Relaxed point defects in KTl3Cl4 (Im-3m)

Each is one defect in a periodic cell, named by the atoms that it adds and removes. Nearby atoms may have rearranged, and its site needn't be the most stable one. Unless it was free, the lattice is the bulk crystal's, which may come from another functional.

S in place of one Cl atom (Cl23K6STl18, charge +1), relaxed in r2SCAN+rVV10:
48
Lattice="-7.5638 0 7.5638 -7.5638 0 -7.5638 -3.7819 -11.3457 -3.7819" pbc="T T T"
Cl -9.486 -5.755 -9.453
Tl -11.408 -7.528 -7.594
Tl -7.56 -3.741 -7.549
K -7.565 -7.294 -7.295
Cl -9.491 -9.439 -5.739
Cl -5.707 -9.406 -5.692
Cl -9.505 -1.847 -5.684
Cl -5.735 -1.721 -5.708
Cl -13.258 -9.467 -5.639
Cl -9.54 -5.633 -5.638
Cl -5.601 -5.624 -5.592
Tl -11.355 -7.505 -3.878
Tl -15.149 -7.332 -3.929
Tl -3.876 -7.508 -3.803
K -11.392 -3.788 -3.802
Tl -7.591 -3.807 -3.817
K -3.807 -3.722 -3.778
Tl -7.613 -0.024 -3.763
Tl -7.631 -11.338 -3.727
Tl -7.647 -7.571 -3.707
Tl -3.793 -0.139 -3.495
Cl -13.338 -1.975 -1.971
Cl -9.399 -1.942 -2.032
S -15.381 -9.467 -1.885
Cl -13.319 -9.466 -1.905
Cl -9.614 -9.479 -1.901
Cl -5.694 -9.472 -1.889
Cl -13.248 -5.736 -1.852
Cl -9.489 -5.695 -1.884
Cl -5.716 -5.717 -1.898
Cl -5.762 -1.947 -1.869
Tl -11.368 -0.251 -0.199
K -7.592 -0.074 -0.056
K -7.622 -7.6 0.042
Tl -11.332 -7.522 0.049
Tl -11.359 -3.787 -0.023
Tl -7.583 -3.804 -0.011
Tl -3.785 -3.75 -0.018
K -0.109 -0.002 -0.048
Cl -5.603 -5.664 1.762
Cl -9.575 -5.633 1.845
Cl -5.705 -1.875 1.888
Cl -9.471 -1.834 1.907
Cl -9.496 -9.477 2.029
Tl -7.6 -3.807 3.741
Tl -7.544 -0.07 3.837
Tl -3.816 -0.012 3.802
Cl -9.389 -1.991 5.718

S in place of one Cl atom (Cl23K6STl18, charge +3), loosely relaxed in r2SCAN+rVV10:
48
Lattice="-7.5638 0 7.5638 -7.5638 0 -7.5638 -3.7819 -11.3457 -3.7819" pbc="T T T"
Tl -11.547 -11.334 -7.615
Tl -7.602 -3.74 -7.587
Tl -11.442 -7.509 -7.54
K -7.58 -7.273 -7.344
Cl -9.372 -9.604 -5.967
Cl -9.523 -1.869 -5.735
Cl -13.248 -9.437 -5.631
Cl -9.552 -5.611 -5.636
Cl -5.653 -5.597 -5.636
Cl -5.694 -1.575 -5.627
Tl -15.203 -7.439 -3.87
Tl -11.367 -7.438 -3.87
Tl -7.601 -3.762 -3.868
Tl -3.942 -7.493 -3.804
K -11.396 -3.772 -3.783
Tl -7.683 -7.51 -3.705
Tl -11.336 -0.02 -3.741
Tl -7.627 -11.243 -3.526
Tl -3.706 -0.201 -3.404
Cl -5.443 -1.715 -2.15
Cl -9.363 -1.952 -1.977
Cl -2.068 -1.754 -1.99
Cl -13.228 -9.504 -1.876
Cl -9.637 -9.429 -1.929
Cl -5.675 -9.411 -1.94
Cl -13.257 -5.722 -1.873
Cl -9.478 -5.685 -1.873
Cl -5.742 -5.657 -1.882
Cl -1.942 -5.743 -1.885
Cl -13.339 -1.987 -1.915
S -15.195 -9.839 -1.521
Tl -11.376 -0.269 -0.264
K -7.547 -0.068 -0.119
K -0.112 -0.017 -0.071
K -7.611 -7.635 0.009
Tl -7.619 -3.903 -0.021
Tl -11.388 -3.812 -0.021
Tl -3.833 -3.793 0.031
Tl -11.305 -7.484 0.072
Cl -13.393 -9.624 1.698
Cl -5.728 -1.91 1.828
Cl -9.449 -5.668 1.882
Cl -5.727 -5.698 1.869
Cl -9.515 -9.461 2.052
Cl -9.649 -1.683 2.135
Tl -7.579 -3.79 3.735
K -11.342 -3.892 3.759
Tl -7.352 -0.051 3.805

S in place of one Cl atom (Cl23K6STl18, atomic moments summing to 0.7 μB), relaxed in r2SCAN+rVV10:
48
Lattice="-7.5638 0 7.5638 -7.5638 0 -7.5638 -3.7819 -11.3457 -3.7819" pbc="T T T"
S -9.449 -9.45 -9.437
Tl -11.146 -7.709 -7.712
Tl -15.092 -11.327 -7.479
Tl -7.588 -11.264 -7.476
Cl -13.206 -9.425 -5.706
Cl -9.486 -5.725 -5.738
Cl -9.454 -1.92 -5.655
Cl -5.693 -1.9 -5.679
Cl -9.445 -9.459 -5.641
Cl -5.675 -5.636 -5.632
Tl -11.42 -7.543 -3.85
Tl -7.542 -0.043 -3.851
K -11.403 -11.329 -3.824
K -11.337 -3.762 -3.779
Tl -7.566 -3.819 -3.773
Tl -15.202 -7.584 -3.712
Tl -7.596 -7.592 -3.746
Tl -15.285 -11.3 -3.614
Cl -5.695 -9.472 -1.909
Cl -13.216 -9.441 -1.896
Cl -9.451 -9.445 -1.882
Cl -16.999 -5.665 -1.899
Cl -9.434 -5.671 -1.894
Cl -5.608 -5.71 -1.854
Cl -13.232 -5.638 -1.907
Cl -5.703 -1.899 -1.912
Cl -13.227 -1.852 -1.844
Cl -9.511 -1.868 -1.842
K -0.098 -0.017 -0.058
Tl -11.261 -7.556 -0.048
K -15 -7.5 0.048
K -7.486 -7.539 0.04
Tl -15.119 -3.763 -0.02
Tl -11.321 -3.784 -0.001
Tl -7.551 -3.759 -0.01
Tl -3.773 -3.846 0.003
Tl -3.83 -0.069 0.062
Cl -9.446 -9.453 1.869
Cl -13.234 -9.442 1.881
Cl -9.439 -5.663 1.906
Cl -5.638 -5.644 1.872
Cl -5.701 -1.873 1.888
Cl -9.51 -1.849 1.858
Tl -11.367 -7.597 3.715
Tl -7.572 -0.017 3.746
K -11.333 -3.759 3.786
Tl -7.549 -3.795 3.756
Cl -9.458 -1.901 5.657

S in place of one Cl atom (Cl23K6STl18, charge +2, atomic moments summing to 0.8 μB), loosely relaxed in r2SCAN+rVV10:
48
Lattice="-7.5638 0 7.5638 -7.5638 0 -7.5638 -3.7819 -11.3457 -3.7819" pbc="T T T"
Cl -9.49 -5.8 -9.478
Tl -11.451 -7.492 -7.553
Tl -7.616 -3.708 -7.608
K -7.589 -7.271 -7.285
Cl -9.456 -9.488 -5.834
Cl -9.528 -1.858 -5.706
Cl -5.73 -1.674 -5.685
Cl -13.284 -9.461 -5.591
Cl -9.542 -5.603 -5.626
Cl -5.634 -5.574 -5.628
Tl -11.342 -7.486 -3.904
Tl -15.218 -7.386 -3.873
Tl -7.58 -3.774 -3.851
K -3.907 -11.334 -3.839
Tl -3.99 -7.502 -3.813
K -11.399 -3.794 -3.79
K -3.793 -3.772 -3.788
Tl -11.353 -0.017 -3.772
Tl -7.681 -0.025 -3.765
Tl -7.63 -11.272 -3.66
Tl -7.698 -7.554 -3.686
Tl -3.806 -0.112 -3.516
Cl -9.407 -1.967 -2.02
Cl -5.644 -1.87 -1.951
Cl -13.085 -9.475 -1.897
Cl -9.635 -9.455 -1.901
Cl -5.695 -9.446 -1.888
Cl -13.256 -5.757 -1.886
Cl -9.481 -5.695 -1.863
Cl -5.753 -5.69 -1.884
Cl -13.341 -2.009 -1.948
Cl -1.951 -1.893 -1.896
S -15.104 -9.539 -1.804
Tl -11.374 -0.326 -0.235
Tl -7.594 -3.826 -0.056
K -7.549 -0.102 -0.093
K -7.62 -7.645 0.038
Tl -11.386 -3.848 -0.022
Tl -3.812 -3.736 -0.003
Tl -11.299 -7.515 0.106
Cl -13.327 -9.485 1.79
Cl -9.481 -5.662 1.886
Cl -5.719 -5.694 1.856
Cl -5.692 -1.905 1.878
Cl -9.5 -1.784 1.954
Cl -9.479 -9.456 2.085
Tl -7.614 -3.761 3.717
Tl -7.458 -0.088 3.841

S in place of one Cl atom (Cl63K16STl48, charge -1), relaxed in r2SCAN+rVV10:
128
Lattice="0 0 -15.1276 0 15.1276 0 15.1276 0 0" pbc="T T T"
Tl 11.289 0.003 -15.122
K 7.569 7.561 -15.126
Tl 11.359 7.552 -15.124
Tl 0.011 11.312 -15.122
Tl 11.355 11.348 -15.126
Tl 3.613 0.153 -14.968
Tl 0.117 3.634 -15
Tl 3.695 3.722 -14.978
S 1.903 1.898 -13.227
Cl 5.737 1.909 -13.216
Cl 9.453 1.884 -13.241
Cl 13.189 1.879 -13.245
Cl 1.913 5.729 -13.215
Cl 5.687 5.683 -13.217
Cl 9.47 5.676 -13.231
Cl 13.25 5.67 -13.226
Cl 13.243 9.45 -13.233
Cl 1.901 9.463 -13.235
Cl 5.681 9.461 -13.235
Cl 9.465 9.451 -13.235
Cl 1.885 13.188 -13.246
Cl 5.68 13.232 -13.225
Cl 9.45 13.236 -13.241
Cl 13.234 13.232 -13.247
Tl 0.143 0.127 -11.498
Tl 3.725 0.132 -11.392
Tl 0.148 3.703 -11.419
K 3.829 3.813 -11.297
Tl 7.607 3.782 -11.341
K 11.394 3.786 -11.339
Tl 0.001 7.547 -11.337
Tl 3.788 7.593 -11.344
Tl 7.576 7.565 -11.342
Tl 11.364 7.558 -11.341
K 11.35 11.345 -11.345
Tl 0 11.406 -11.331
K 3.793 11.382 -11.339
Tl 7.565 11.351 -11.341
Tl 7.562 15.115 -11.341
Tl 11.417 15.122 -11.334
Cl 9.471 1.893 -9.451
Cl 13.252 1.897 -9.455
Cl 9.465 9.449 -9.454
Cl 1.909 13.243 -9.453
Cl 1.918 1.904 -9.39
Cl 5.694 1.904 -9.44
Cl 1.915 5.681 -9.441
Cl 5.702 5.695 -9.428
Cl 9.472 5.682 -9.445
Cl 13.232 5.699 -9.426
Cl 1.902 9.46 -9.448
Cl 5.688 9.457 -9.443
Cl 13.241 9.456 -9.448
Cl 5.714 13.215 -9.422
Cl 9.466 13.23 -9.449
Cl 13.221 13.215 -9.437
Tl 11.363 -0.001 -7.576
Tl 0.002 3.788 -7.577
Tl 7.577 3.783 -7.561
Tl 11.367 3.783 -7.569
K 0.006 7.564 -7.563
Tl 3.791 7.566 -7.556
K 7.577 7.569 -7.556
Tl 11.361 7.566 -7.559
Tl 11.356 11.344 -7.57
Tl 0.011 11.352 -7.571
Tl 3.795 11.355 -7.57
Tl 7.579 11.35 -7.564
K 0.008 15.124 -7.614
K 7.571 15.126 -7.568
Tl 3.792 3.78 -7.521
Tl 3.802 15.117 -7.547
Cl 1.907 1.888 -5.654
Cl 5.686 1.889 -5.66
Cl 9.465 1.888 -5.673
Cl 13.245 1.888 -5.678
Cl 1.901 5.675 -5.662
Cl 5.689 5.681 -5.666
Cl 9.465 5.672 -5.678
Cl 13.24 5.678 -5.67
Cl 5.681 9.449 -5.675
Cl 1.899 9.453 -5.672
Cl 9.467 9.451 -5.676
Cl 13.249 9.454 -5.671
Cl 1.903 13.238 -5.67
Cl 5.691 13.226 -5.668
Cl 9.465 13.239 -5.67
Cl 13.241 13.235 -5.678
Tl 0.021 0.003 -3.817
Tl 11.365 -0.001 -3.78
Tl 7.564 3.784 -3.772
K 11.351 3.781 -3.783
Tl 0.01 7.552 -3.774
Tl 3.792 7.557 -3.768
Tl 7.578 7.561 -3.774
Tl 11.352 7.557 -3.783
Tl 0.004 11.349 -3.779
K 3.787 11.34 -3.783
Tl 7.566 11.337 -3.785
K 11.345 11.339 -3.789
Tl 7.576 15.122 -3.784
K 3.796 3.789 -3.729
Tl 15.126 3.793 -3.723
Tl 3.829 15.115 -3.675
Cl 1.883 1.88 -1.939
Cl 5.679 1.901 -1.89
Cl 9.452 1.887 -1.891
Cl 13.232 1.879 -1.896
Cl 1.902 5.672 -1.881
Cl 5.71 5.703 -1.907
Cl 9.466 5.679 -1.894
Cl 13.217 5.69 -1.913
Cl 13.239 9.448 -1.892
Cl 1.898 9.453 -1.887
Cl 5.688 9.456 -1.894
Cl 9.467 9.454 -1.884
Cl 1.882 13.229 -1.895
Cl 5.701 13.191 -1.926
Cl 9.455 13.227 -1.896
Cl 13.218 13.214 -1.911
Tl 7.542 3.787 -0.009
Tl 11.402 3.792 -0.005
K 0.004 7.513 0.001
Tl 3.797 7.567 -0.007
Tl 7.565 11.341 0
Tl 3.807 11.436 -0.007
K 7.483 15.114 -0.014
K 15.072 15.093 -0.039
